Relaxed structures from a DFT study of interstitial K in SiC (P63mc)

They can include metastable forms and reference structures, such as a clean host or a free molecule. Learned potentials proposed many of the starting structures, and made any amorphous part.

A periodic cell (C48KSi48, charge -1), relaxed in DD-RSH-CAM:
97
Lattice="0 0 10.0772 9.2335 5.3309 0 0 10.6619 0" pbc="T T T"
Si 1.529 2.67 0.036
Si 4.638 2.677 0.033
Si -0.001 5.336 0.006
Si 3.09 5.359 0.033
Si 3.074 10.674 0.006
C 7.61 8.034 1.78
C 9.215 15.915 1.78
C 4.618 2.669 1.911
C 3.072 5.345 1.911
C 6.142 5.333 1.866
C 1.518 8.001 1.877
C 4.598 8.003 1.875
C 3.068 10.678 1.894
C 6.141 10.657 1.876
C 9.232 10.66 1.894
C 7.683 13.323 1.875
C 1.469 2.636 1.964
Si 9.027 6.998 2.372
Si 4.621 4.455 2.516
Si 7.663 4.458 2.531
Si 3.057 7.133 2.518
Si 6.144 7.089 2.53
Si 1.518 9.784 2.487
Si 4.598 9.771 2.514
Si 7.683 9.764 2.487
Si 6.158 12.424 2.517
Si 9.213 12.439 2.515
Si 3.071 1.791 2.555
Si 1.538 4.446 2.555
C 8.304 6.58 3.964
C 4.641 4.466 4.386
C 1.62 4.559 4.442
C 5.89 7.118 4.412
C 3.005 7.194 4.403
C 7.708 9.71 4.387
C 1.484 9.832 4.387
C 4.583 9.798 4.409
C 6.188 12.348 4.403
C 9.228 12.413 4.409
C 3.21 12.466 4.44
C 7.561 14.886 4.412
K 0.74 2.218 4.862
Si 7.427 7.918 4.947
Si 9.024 15.815 4.947
Si 0.025 5.314 5.044
Si 6.136 5.33 5.006
Si 1.49 8.031 5.026
Si 6.154 10.616 5.026
Si 3.066 10.707 5.044
Si 3.152 5.458 5.064
Si 4.488 8.058 5.051
Si 7.676 13.201 5.051
Si 4.757 13.343 5.063
Si 2.542 3.253 5.467
C 0.002 0.041 6.857
C 0.018 5.346 6.931
C 6.161 5.344 6.913
C 1.542 8.026 6.912
C 4.611 8.038 6.926
C 7.722 7.992 6.857
C 3.091 10.685 6.931
C 6.174 10.664 6.911
C 7.719 13.317 6.926
C 3.112 5.424 6.984
C 4.706 13.325 6.983
C 1.652 2.741 7.083
Si 7.7 6.232 7.521
Si 0.009 8.903 7.515
Si 6.168 8.899 7.514
Si 1.569 0.93 7.558
Si 0.043 3.574 7.558
Si 1.557 6.258 7.572
Si 4.641 6.275 7.573
Si 3.077 8.908 7.564
Si 4.652 11.561 7.571
Si 7.704 11.554 7.564
Si 6.208 14.224 7.573
Si 3.193 3.63 7.667
C 7.7 6.232 9.411
C -0.001 8.877 9.399
C 6.14 8.902 9.398
C 1.537 0.895 9.451
C 3.106 3.58 9.546
C 6.172 3.572 9.463
C 1.539 6.228 9.465
C 4.632 6.24 9.462
C 3.069 8.898 9.454
C 9.23 8.895 9.451
C 4.616 11.562 9.464
C 7.693 11.551 9.454
Si 7.663 8.018 10.014
Si 9.228 15.969 10.015
Si 6.168 5.348 10.072
Si 1.529 8.007 10.068
Si 4.614 8.013 10.072
Si 6.15 10.662 10.067
Si 7.699 13.332 10.072
